Relaxed structures: amorphous SiO2/HfO2 with an oxide layer of 50% Ce and 50% La

Each slab has the added oxide between SiO2 below and HfO2 above. Learned potentials melted, quenched and relaxed it. DFT then relaxed only its middle, for up to 12 steps.

A slab (Ce4Hf24La4O110Si24), relaxed in r2SCAN:
166
Lattice="10.5 0 0 0 10.5 0 0 0 30" pbc="T T F"
O 0.84 8.941 5.455
O 9.098 7.178 5.698
O 3.725 9.862 5.718
O 5.346 7.885 5.774
O 6.382 10.398 5.909
O 1.665 0.791 6.022
O 8.989 4.465 5.96
O 8.192 1.866 6.115
O 2.261 3.598 6.186
O 4.191 5.452 6.151
O 6.791 5.821 6.175
Si 9.937 8.491 6.234
Si 2.143 9.735 6.159
Si 5.168 9.394 6.342
O 8.937 9.77 6.324
Si 8.383 5.905 6.444
Si 7.77 0.373 6.623
Si 5.375 6.476 6.573
Si 1.586 2.216 6.784
Si 9.028 3.075 6.812
O 0.037 2.566 6.99
Si 2.922 4.879 6.978
O 1.899 6.135 7.217
O 2.336 8.826 7.521
O 10.449 7.977 7.689
Si 1.474 7.513 7.997
O 5.347 9.317 7.971
O 8.534 5.994 8.069
O 7.542 0.557 8.218
O 2.355 1.893 8.171
O 5.153 6.781 8.17
O 8.458 3.424 8.31
O 3.437 4.273 8.409
Si 5.214 8.133 9.085
Si 2.932 2.97 9.224
Si 8.52 4.809 9.18
O 1.577 7.224 9.589
Si 8.05 0.515 9.757
O 9.657 0.212 9.875
O 1.732 3.715 10.006
O 3.927 8.695 9.962
O 4.145 2.428 10.082
O 9.854 4.717 10.089
O 7.253 4.613 10.234
O 6.19 7.494 10.192
O 1.8 0.133 10.276
O 7.654 1.946 10.393
O 7.271 9.9 10.6
Si 0.348 0.612 10.913
Si 0.407 3.749 10.905
Si 3.101 9.793 10.867
O 0.076 2.205 11.141
Si 7.282 3.236 11.237
La 4.902 5.603 11.363
O 4.125 0.383 11.491
O 9.526 7.385 11.637
Ce 1.024 6.977 11.698
Si 4.376 2.007 11.754
O 5.727 3.108 11.799
Ce 7.525 8.195 11.843
O 2.44 8.905 12.069
O 0.71 4.611 12.235
O 3.116 2.888 12.3
O 0.271 10.454 12.386
O 8.161 3.509 12.509
O 2.931 5.924 12.461
O 5.989 6.884 12.753
Hf 2.393 4.206 13.522
O 4.987 1.518 13.635
O 6.852 9.327 13.604
Hf 1.635 9.943 13.758
O 0.845 7.894 14.011
O 2.404 1.267 14.296
O 3.67 9.677 14.331
La 7.179 2.639 14.369
O 4.102 4.386 14.522
Si 3.929 0.797 14.638
O 8.452 0.757 14.665
Si 7.814 9.823 14.838
La 5.214 7.973 14.929
O 8.896 8.539 14.894
O 1.105 4.132 14.99
O 6.573 5.103 14.954
Si 10.464 8.306 15.32
O 8.973 3.845 15.403
O 0.656 9.747 15.632
Si 5.144 4.733 15.69
Si 10.471 3.707 16.012
O 6.779 9.76 16.084
O 4.45 0.935 16.164
Ce 8.305 5.85 16.255
O 4.625 6.013 16.526
O 5.586 3.47 16.602
O 6.928 7.195 16.617
O 10.387 7.283 16.554
O 0.255 2.409 16.889
O 10.372 4.835 17.248
O 4.551 8.504 17.222
Ce 5.522 10.435 17.811
La 0.482 0.194 17.939
O 7.471 5.079 18.241
Hf 5.462 6.982 18.209
O 7.221 1.679 18.291
O 2.064 1.791 18.492
O 2.088 5.216 18.471
Hf 0.545 6.622 18.513
O 1.444 8.466 18.505
Hf 6.091 3.415 18.569
Hf 0.802 3.443 18.736
O 6.578 8.626 18.74
O 4.927 4.997 19.155
O 9.236 7.186 19.244
O 4.795 2.171 19.341
O 9.169 10.153 19.288
O 10.029 2.161 19.521
O 3.973 10.169 19.465
O 4.102 7.249 19.742
O 10.253 4.943 19.758
Hf 8.26 1.444 19.988
Hf 2.718 8.7 20.032
Hf 8.015 8.682 20.045
Hf 3.124 1.481 20.092
Hf 8.354 5.329 20.066
Hf 3.198 5.37 20.093
O 7.33 3.448 20.401
O 2.148 3.458 20.497
O 1.701 6.848 20.548
O 7.071 6.836 20.598
O 1.711 10.431 20.596
O 7.016 10.429 20.642
O 3.013 1.651 22.213
O 8.262 1.662 22.205
O 8.265 5.148 22.205
O 3.015 5.157 22.212
O 8.259 8.65 22.204
O 3.011 8.653 22.213
O 0.487 1.655 22.399
O 5.735 1.655 22.4
O 0.49 5.156 22.404
O 5.738 5.154 22.398
O 0.485 8.655 22.399
O 5.734 8.655 22.401
Hf 1.607 3.404 22.696
Hf 6.858 3.404 22.691
Hf 1.607 6.906 22.697
Hf 6.854 6.905 22.687
Hf 1.605 10.405 22.695
Hf 6.851 10.405 22.688
Hf 4.273 1.653 23.795
Hf 9.52 1.654 23.789
Hf 4.275 5.153 23.793
Hf 9.52 5.152 23.791
Hf 4.269 8.653 23.796
Hf 9.518 8.653 23.788
O 0.172 3.402 24.219
O 2.984 3.406 24.165
O 5.425 3.403 24.218
O 8.231 3.406 24.166
O 0.17 6.905 24.221
O 2.981 6.906 24.169
O 5.424 6.903 24.217
O 8.229 6.901 24.157
O 0.168 10.404 24.217
O 2.978 10.403 24.167
O 5.421 10.404 24.22
O 8.228 10.406 24.153

A slab (Ce4Hf24La4O110Si24), relaxed in r2SCAN:
166
Lattice="10.5 0 0 0 10.5 0 0 0 30" pbc="T T F"
O 9.739 0.756 5.408
O 1.187 9.284 5.538
O 9.006 8.667 5.736
O 8.738 3.546 5.835
O 8.251 6.157 5.82
Si 10.173 9.781 5.994
O 3.973 8.956 6.137
O 2.245 6.961 6.195
O 6.047 0.08 6.253
Si 9.345 2.083 6.319
O 5.645 2.652 6.345
O 3.972 4.904 6.344
O 6.487 8.022 6.406
Si 2.411 8.58 6.41
Si 8.047 7.609 6.533
Si 8.325 4.835 6.757
Si 5.438 9.182 6.813
O 3.032 2.526 6.863
O 0.265 2.458 6.985
Si 4.377 3.445 6.976
Si 6.451 1.424 7.057
Si 2.793 5.747 7.123
O 8.058 1.578 7.179
Si 1.647 2.975 7.617
O 1.712 4.614 7.595
O 6.914 4.845 7.604
O 10.213 9.863 7.615
O 9.506 5.06 7.869
O 2.159 9.079 7.946
O 8.411 7.379 8.142
O 3.34 6.514 8.436
O 4.755 3.789 8.537
O 0.404 7.352 8.539
O 5.422 9.258 8.456
O 5.941 1.275 8.59
Si 0.667 8.96 8.559
Si 9.608 6.411 8.768
O 1.731 2.239 9.046
Si 6.05 4.673 8.985
Si 5.247 0.059 9.391
O 3.657 0.358 9.685
O 5.286 5.89 9.79
Si 3.76 6.422 10.014
O 0.625 9.344 10.08
Si 2.654 1.604 10.237
O 7.197 4.472 10.173
O 9.294 6.088 10.294
O 3.684 7.928 10.587
O 6.207 10.402 10.671
O 2.756 5.512 10.983
O 3.753 2.42 11.124
O 1.577 0.922 11.206
Si 8.052 5.487 11.17
La 9.713 0.253 11.26
O 9.503 2.382 11.512
Ce 2.476 9.327 11.606
O 7.371 6.823 11.846
O 0.788 4.132 12.287
Si 1.793 5.4 12.326
Si 6.391 10.438 12.284
O 8.667 4.689 12.416
O 0.861 6.755 12.41
Si 4.169 1.743 12.588
Si 9.794 3.515 12.599
O 3.612 0.226 12.662
O 5.874 8.972 12.729
O 7.921 0.038 12.778
O 5.772 1.377 12.782
O 4.961 6.55 12.792
O 0.34 9.278 12.847
Si 6.332 7.404 12.944
Si 0.86 7.922 13.574
O 3.646 2.748 13.675
O 2.494 8.236 13.655
O 2.587 5.315 13.762
O 9.604 2.949 14.12
Ce 4.033 6.972 14.617
O 6.571 7.367 14.564
Ce 8.218 1.175 14.865
O 0.316 7.493 15.004
Hf 3.065 3.729 15.258
O 7.119 2.957 15.733
O 8.906 9.603 15.67
O 4.234 5.261 15.872
O 6.458 0.36 15.951
O 1.321 3.368 16.065
O 3.85 2.233 16.35
O 4.614 8.39 16.402
La 9.548 3.862 16.518
Ce 7.049 8.731 16.507
O 9.345 1.564 16.61
O 1.957 9.223 16.557
Hf 10.383 8.577 16.681
Hf 5.821 2.133 16.926
O 8.729 7.264 16.971
La 1.733 1.296 17.372
Si 3.33 8.826 17.36
La 5.243 5.792 18.073
O 3.137 7.477 18.22
O 3.706 10.174 18.215
O 7.669 9.822 18.285
O 10.478 10.086 18.256
O 7.127 1.82 18.444
O 5.252 3.466 18.372
O 7.575 4.728 18.367
O 0.303 7.555 18.375
O 10.453 5.08 18.534
O 0.055 2.398 18.618
O 3.19 4.925 18.572
Hf 8.958 1.001 18.794
Hf 8.726 6.34 18.887
O 6.779 7.425 18.85
Hf 1.719 6.209 19.098
O 2.76 2.015 19.334
Hf 6.808 3.294 19.956
Hf 3.765 0.424 20.116
Hf 3.706 3.636 20.053
Hf 0.289 8.874 20.112
Hf 7.251 8.97 20.091
Hf 10.321 3.699 20.152
O 8.689 2.438 20.289
O 8.96 7.772 20.256
O 5.107 2.088 20.471
O 5.394 4.839 20.514
O 5.485 9.935 20.521
O 8.917 10.263 20.518
O 1.742 4.597 20.563
O 8.87 5.032 20.591
O 1.56 7.411 20.576
O 1.86 10.231 20.558
O 0.079 3.658 22.23
O 3.604 3.659 22.233
O 7.092 3.656 22.236
O 0.094 8.909 22.228
O 3.613 8.911 22.226
O 7.103 8.908 22.231
O 0.094 0.937 22.421
O 3.599 0.938 22.419
O 7.097 0.938 22.428
O 0.096 6.184 22.428
O 3.601 6.186 22.429
O 7.097 6.187 22.434
Hf 1.846 5.078 22.713
Hf 5.349 5.073 22.722
Hf 8.843 5.072 22.719
Hf 1.848 10.327 22.706
Hf 5.35 10.323 22.71
Hf 8.845 10.323 22.712
Hf 0.091 2.41 23.813
Hf 3.596 2.409 23.814
Hf 7.093 2.41 23.821
Hf 0.1 7.662 23.814
Hf 3.604 7.664 23.814
Hf 7.102 7.663 23.821
O 1.844 1.269 24.231
O 5.341 1.263 24.237
O 8.846 1.264 24.239
O 1.838 3.708 24.18
O 5.343 3.706 24.199
O 8.837 3.707 24.197
O 1.85 6.522 24.237
O 5.349 6.518 24.245
O 8.852 6.516 24.243
O 1.855 8.961 24.177
O 5.354 8.96 24.189
O 8.85 8.959 24.191

A slab (Ce4Hf24La4O110Si24), relaxed in r2SCAN:
166
Lattice="10.5 0 0 0 10.5 0 0 0 29" pbc="T T F"
O 8.508 2.124 5.103
O 8 7.351 5.114
O 0.157 7.94 5.07
O 2.84 7.321 5.153
O 0.565 1.267 5.257
O 5.884 2.443 5.342
O 5.411 6.386 5.318
O 2.162 9.77 5.267
O 3.276 1.653 5.473
O 7.429 4.682 5.471
O 9.048 9.944 5.468
Si 1.643 8.293 5.65
Si 9.534 1 5.736
Si 9.2 8.319 5.72
Si 7.337 3.072 5.776
Si 6.974 6.236 5.789
Si 1.981 0.748 5.883
Si 3.934 6.487 6.012
O 3.195 5.057 6.237
Si 4.66 1.943 6.292
O 4.979 0.571 7.108
O 1.437 8.235 7.247
O 9.583 1.3 7.339
O 9.196 7.953 7.322
O 7.467 2.858 7.384
O 4.41 3.12 7.381
O 7.012 6.582 7.391
O 1.915 0.639 7.528
Si 3.121 4.091 7.525
O 4.149 7.168 7.454
O 1.792 3.168 7.657
O 7.395 0.229 7.954
Si 8.22 1.629 8.142
Si 2.815 7.907 8.155
Si 5.835 0.018 8.361
Si 8.152 7.243 8.351
Si 1.863 1.843 8.62
O 5.362 9.006 8.611
O 3.287 4.985 8.877
O 8.907 6.082 9.198
O 0.503 1.827 9.465
O 7.535 8.192 9.515
O 0.934 5.74 9.577
O 2.811 8.282 9.63
O 5.705 0.849 9.748
O 3.075 1.777 9.672
O 8.431 1.982 9.677
Si 5.941 8.175 9.92
Si 2.318 5.133 10.182
Si 9.97 5.58 10.302
O 5.459 6.713 10.259
Si 9.819 2.39 10.386
O 9.766 3.984 10.594
O 2.034 3.699 10.877
O 5.53 9.153 11.184
Si 5.501 0.314 11.267
Si 3.192 2.25 11.272
O 2.869 6.02 11.413
O 1.184 9.983 11.662
O 4.01 0.707 11.762
O 9.957 1.669 11.812
O 4.368 3.259 11.772
O 10.039 6.202 11.783
Ce 5.174 5.337 12.004
La 2.873 8.503 12.095
O 6.691 0.737 12.257
Si 0.72 0.805 12.396
O 2.003 1.901 12.41
O 6.972 5.357 12.783
Ce 1.001 4.563 13.06
O 4.673 7.198 13.347
La 8.434 7.145 13.597
Si 6.896 0.42 13.87
O 0.495 0.705 13.971
O 7.675 9.516 14.061
O 2.072 6.077 14.169
O 10.478 8.204 14.165
O 9.869 4.827 14.307
O 2.624 9.177 14.445
O 5.465 0.866 14.557
O 7.874 1.564 14.563
O 1.935 3.51 14.728
O 4.789 4.99 14.709
La 2.804 1.073 14.773
Si 4.979 6.673 14.851
Ce 6.365 3 15.327
O 6.43 7.106 15.35
Hf 1.47 7.785 15.298
La 9.635 10.288 15.554
Hf 2.969 4.835 15.809
O 8.892 6.822 15.896
O 3.832 6.885 16.025
O 4.199 2.801 16.24
O 7.783 4.178 16.19
Hf 9.634 5 16.283
O 1.267 0.944 16.506
O 1.095 5.968 16.563
O 0.309 8.575 16.863
O 7.658 9.826 17.213
O 6.449 1.821 17.356
Ce 7.461 7.491 17.366
O 10.254 3.674 17.743
O 9.163 1.266 17.753
O 3.288 5.067 17.79
O 5.536 8.368 17.873
Si 7.638 0.789 17.962
Hf 4.427 1.898 18.098
O 6.098 5.793 18.138
O 2.543 7.982 18.14
Hf 0.649 1.749 18.164
O 2.558 2.634 18.33
O 9.302 6.095 18.348
Hf 4.235 6.883 18.343
Hf 0.598 7.231 18.345
O 4.137 0.116 18.835
O 1.218 0.37 19.398
O 7.068 0.605 19.461
O 1.076 5.569 19.525
Hf 2.582 4.281 19.556
Hf 9.76 4.451 19.554
Hf 6.029 9.399 19.602
Hf 2.485 9.454 19.615
O 4.688 3.034 19.748
Hf 6.007 4.578 19.693
O 7.467 8.101 19.838
O 7.844 3.758 19.867
O 4.229 5.605 20.009
O 0.741 3.077 20.07
O 0.862 8.229 20.052
O 4.292 8.27 20.1
O 2.566 4.218 21.712
O 6.063 4.225 21.709
O 9.564 4.219 21.707
O 2.567 9.467 21.711
O 6.064 9.474 21.707
O 9.561 9.47 21.708
O 2.564 1.69 21.903
O 6.063 1.697 21.901
O 9.565 1.693 21.903
O 2.563 6.939 21.905
O 6.064 6.947 21.908
O 9.564 6.942 21.898
Hf 0.815 2.807 22.193
Hf 4.313 2.81 22.193
Hf 7.814 2.811 22.19
Hf 0.814 8.056 22.19
Hf 4.312 8.059 22.195
Hf 7.814 8.061 22.191
Hf 2.563 0.22 23.295
Hf 6.063 0.224 23.291
Hf 9.562 0.221 23.293
Hf 2.563 5.47 23.296
Hf 6.063 5.473 23.296
Hf 9.563 5.473 23.29
O 0.813 1.368 23.722
O 4.313 1.37 23.719
O 7.812 1.371 23.716
O 0.814 4.176 23.664
O 4.315 4.178 23.668
O 7.814 4.179 23.664
O 0.811 6.619 23.719
O 4.311 6.619 23.723
O 7.817 6.621 23.718
O 0.812 9.426 23.662
O 4.315 9.428 23.668
O 7.814 9.429 23.666

A slab (Ce4Hf24La4O110Si24), relaxed in r2SCAN:
166
Lattice="10.5 0 0 0 10.5 0 0 0 30" pbc="T T F"
O 2.934 7.616 5.302
O 2.021 5.082 5.456
O 2.283 10.496 5.67
O 10.009 3.853 5.821
O 4.697 5.555 5.86
Si 3.159 6.142 5.986
O 1.854 2.555 6.076
O 7.084 4.106 6.077
Si 2.674 8.983 6.184
Si 1.091 3.98 6.254
O 6.705 0.15 6.435
O 4.266 1.364 6.642
O 9.384 10.019 6.631
Si 2.622 1.268 6.654
Si 8.585 3.684 6.668
Si 6.032 5.204 6.75
O 4.204 9.258 6.762
Si 5.177 0.056 7.041
O 8.49 2.088 7.011
O 6.965 6.523 7.004
O 1.292 8.655 7.016
Si 8.154 0.487 7.162
O 9.471 7.399 7.234
Si 10.236 8.835 7.427
O 2.877 6.383 7.573
O 1.141 4.42 7.821
O 8.774 4.814 7.848
Si 8.352 6.4 7.866
O 2.164 1.002 8.214
O 5.543 4.683 8.224
Si 2.068 5.465 8.637
O 5.476 10.496 8.604
O 8.065 0.122 8.74
O 10.206 9.215 9.008
O 8.293 7.21 9.339
O 3.315 4.613 9.352
Si 4.898 4.793 9.705
Si 2.217 1.381 9.777
O 1.374 2.741 9.94
Si 5.074 0.587 10.041
O 3.81 1.593 10.012
O 1.264 5.635 10.031
Si 9.167 8.422 10.126
Si 8.002 0.636 10.243
O 6.505 1.472 10.293
O 5.15 6.214 10.467
O 9.087 1.755 10.647
O 5.495 3.642 10.609
Si 1.208 4.131 10.757
O 1.681 0.269 10.855
O 8.201 9.659 10.898
O 10.133 4.212 11.151
O 4.96 10.179 11.321
O 9.896 7.857 11.409
Si 9.123 3.052 11.653
Si 6.213 2.645 11.755
O 7.61 3.542 11.871
Si 5.342 6.722 12.01
O 2.189 3.841 12.064
O 6.214 8.047 12.206
Si 1.664 0.017 12.475
O 6.907 1.29 12.606
O 4.771 2.62 12.647
O 3.829 6.915 12.614
O 6.133 5.57 12.856
O 9.873 2.666 13.036
Si 3.204 2.818 12.951
O 2.472 9.175 13.014
Hf 6.162 9.884 12.97
O 2.512 1.314 13.101
O 0.236 10.386 13.218
O 1.264 6.717 13.43
Si 2.636 7.566 13.481
O 8.87 5.564 13.615
La 9.541 7.999 13.634
Si 7.285 5.722 13.997
O 7.903 9.766 14.066
La 0.403 4.569 14.176
Ce 9.023 1.127 14.35
O 3.022 3.549 14.369
O 5.05 10.009 14.627
O 7.264 7.181 14.703
O 3.049 7.706 15.065
O 6.871 4.681 15.184
O 7.102 1.659 15.322
Ce 3.152 10.232 15.636
O 9.478 2.887 15.854
O 1.595 4.943 16.15
O 0.343 7.674 16.071
O 9.701 0.25 16.295
Hf 3.229 3.715 16.343
O 2.759 1.702 16.486
Hf 7.157 3.227 16.524
La 6.829 10.254 16.611
Hf 2.114 6.834 16.756
O 4.058 5.548 16.924
O 8.244 8.525 16.93
La 6.837 6.63 16.963
O 5.188 3.143 17.069
O 2.446 8.902 17.247
O 4.59 10.419 17.304
Hf 9.761 1.852 17.623
O 8.167 4.713 17.621
Ce 10.086 8.707 17.836
O 7.838 1.784 17.919
O 2.8 3.63 18.495
O 0.613 6.519 18.463
O 5.859 8.461 18.568
O 3.112 6.994 18.695
O 10.469 0.343 18.789
Ce 4.192 1.743 18.765
O 0.013 3.465 18.763
Hf 3.914 8.995 18.797
Hf 4.294 5.15 18.973
Hf 9.414 5.255 19.094
O 6.034 6 19.089
O 8.509 7.088 19.106
O 2.714 0.081 19.195
O 5.289 3.505 19.881
O 5.241 0.386 20.022
O 0.761 8.705 20.113
Hf 6.876 7.557 20.237
Hf 1.454 3.559 20.283
Hf 1.691 6.974 20.276
Hf 1.143 0.187 20.449
O 7.764 9.398 20.497
O 2.82 2.042 20.641
O 2.998 5.227 20.561
O 8.284 4.701 20.735
O 3.589 8.368 20.706
O 0.339 5.329 20.777
O 0.2 1.965 21.004
Hf 6.549 0.074 21.538
Hf 6.481 3.985 21.455
O 5.578 5.88 21.627
O 7.35 2.105 21.732
O 8.029 7.097 21.953
O 5.981 8.578 22.188
O 2.454 10.386 22.187
O 2.089 3.742 22.312
O 2.308 7.002 22.327
O 10.465 10.361 22.31
Hf 3.666 1.75 22.449
Hf 9.271 1.607 22.601
O 4.714 3.568 22.602
Hf 3.608 5.363 22.626
Hf 9.304 5.43 22.567
O 10.351 7.22 22.564
Hf 3.897 8.787 22.635
O 9.96 3.526 22.806
O 4.892 0.21 22.873
O 7.964 0.023 22.97
Hf 8.967 8.729 22.972
O 7.395 4.942 23.346
Hf 6.522 6.806 23.425
O 4.526 6.953 23.687
Hf 1.272 10.46 23.9
Hf 1.097 3.575 24.006
Hf 1.211 7.113 24.025
O 2.485 1.791 24.112
O 10.48 1.609 24.294
O 2.477 5.217 24.335
O 0.001 5.4 24.347
O 2.566 8.838 24.265
O 7.797 7.933 24.377
O 0.039 8.87 24.45

A slab (Ce4Hf24La4O110Si24), relaxed in r2SCAN:
166
Lattice="10.5 0 0 0 10.5 0 0 0 30" pbc="T T F"
O 0.076 7.246 5.393
O 2.615 6.814 5.569
O 7.717 6.801 5.923
O 3.907 4.44 5.974
O 1.752 9.341 6.035
O 5.443 2.107 6.06
O 6.523 4.466 6.111
Si 1.427 7.761 6.145
O 3.986 0.092 6.22
O 5.176 6.732 6.212
Si 9.23 7.217 6.323
Si 3.738 6.014 6.402
O 6.92 10.473 6.405
Si 5.208 3.607 6.537
O 9.103 8.836 6.508
Si 5.449 0.635 6.739
Si 6.545 5.991 6.679
Si 2.524 10.424 6.967
O 1.488 1.186 7.193
Si 8.323 10.082 7.176
O 9.348 0.839 7.378
O 10.342 3.313 7.407
O 9.539 5.99 7.367
O 1.266 7.563 7.762
Si 0.108 1.765 7.887
O 3.376 6.123 7.987
O 5.057 3.62 8.153
Si 10.142 4.735 8.187
O 6.45 5.825 8.329
O 5.37 0.556 8.359
O 2.964 9.984 8.486
O 7.96 9.428 8.603
O 1.083 5.178 8.798
Si 2.001 6.512 8.758
Si 5.653 4.68 9.217
Si 4.172 0.146 9.364
O 0.445 1.476 9.464
O 9.262 4.543 9.59
O 6.783 3.798 10.043
O 2.018 7.091 10.223
Si 8.247 9.665 10.174
O 4.037 1.439 10.319
O 4.638 5.193 10.365
O 9.862 9.825 10.43
O 4.476 9.462 10.454
Si 0.561 0.383 10.693
Si 8.125 4.36 10.744
O 7.869 8.174 10.659
O 7.383 0.312 10.889
O 1.904 9.979 11.091
O 7.767 5.758 11.497
Si 3.362 9.502 11.672
Ce 5.667 1.359 11.821
O 8.56 3.348 11.938
Si 4.114 4.749 11.86
La 0.876 6.208 11.913
O 0.335 1.293 11.996
O 2.53 4.764 12.028
Si 7.639 7.31 11.958
O 4.874 3.408 12.366
O 3.453 8.007 12.352
O 6.243 7.755 12.638
O 4.026 10.472 12.797
O 8.914 7.544 12.925
O 4.668 5.808 13.021
Si 4.744 7.419 13.185
Si 0.19 0.859 13.549
Si 9.103 3.481 13.497
O 10.323 4.538 13.551
O 10.041 9.867 13.58
O 6.101 1.293 13.876
O 9.571 1.976 14.075
O 0.637 7.431 14.091
Si 9.799 8.345 14.056
O 1.503 1 14.409
O 7.927 3.749 14.571
O 4.65 8.066 14.671
La 5.427 3.752 14.787
Ce 4.609 0.075 15.107
O 8.882 8.427 15.39
O 4.033 1.982 15.542
La 0.85 5.455 15.601
O 4.72 5.638 15.797
Ce 8.58 2.193 16.431
La 1.828 1.86 16.472
Hf 5.212 7.331 16.534
O 6.12 9.471 16.54
O 2.562 4.211 16.621
O 7.086 6.778 16.623
O 9.712 6.378 16.71
Si 8.559 7.465 16.664
O 3.088 10.14 16.674
O 9.989 0.597 16.811
O 6.567 3.088 16.832
O 10.32 3.569 16.822
O 8.536 8.441 18.007
O 4.586 8.386 18.294
O 1.239 5.882 18.444
O 4.732 5.952 18.361
O 1.233 8.65 18.401
O 8.083 0.512 18.506
O 8.477 3.131 18.48
Ce 6.5 4.429 18.543
Hf 2.995 4.725 18.462
Hf 6.462 9.76 18.485
Hf 10.089 9.897 18.534
O 4.839 0.469 18.617
O 1.359 0.652 18.575
Hf 3.006 9.779 18.657
O 8.379 5.643 18.78
Hf 10.106 4.443 18.851
O 4.342 3.31 18.998
O 1.578 3.385 19.077
O 6.592 8.277 19.885
Hf 4.721 7.148 20.049
Hf 1.228 7.243 19.995
Hf 4.912 1.768 20.127
Hf 8.246 1.842 20.087
Hf 8.304 7.138 20.078
O 9.94 8.336 20.145
Hf 1.146 1.828 20.18
O 6.585 2.996 20.227
O 3.006 8.375 20.253
O 10.01 0.494 20.394
O 9.969 3.04 20.379
O 3.031 0.796 20.511
O 3.06 5.787 20.451
O 6.425 5.833 20.537
O 10.151 5.793 20.544
O 6.551 0.49 20.568
O 1.285 1.703 22.205
O 4.776 1.703 22.205
O 8.282 1.698 22.203
O 8.281 6.945 22.184
O 1.288 6.95 22.186
O 4.771 6.951 22.187
O 1.283 4.421 22.398
O 4.783 4.422 22.398
O 8.283 4.416 22.389
O 1.286 9.675 22.388
O 4.782 9.675 22.388
O 8.283 9.671 22.381
Hf 3.033 0.294 22.685
Hf 6.534 0.288 22.68
Hf 10.035 0.288 22.681
Hf 3.033 5.538 22.677
Hf 6.534 5.533 22.672
Hf 10.033 5.532 22.672
Hf 8.283 2.949 23.788
Hf 1.283 2.951 23.792
Hf 4.783 2.952 23.791
Hf 1.285 8.198 23.773
Hf 4.781 8.2 23.773
Hf 8.284 8.197 23.767
O 6.531 6.904 24.138
O 10.034 6.901 24.14
O 3.032 1.656 24.168
O 6.533 1.653 24.158
O 10.033 1.651 24.16
O 3.033 4.101 24.211
O 6.536 4.098 24.21
O 10.03 4.096 24.209
O 3.032 6.906 24.151
O 3.033 9.348 24.204
O 6.535 9.344 24.2
O 10.032 9.341 24.198
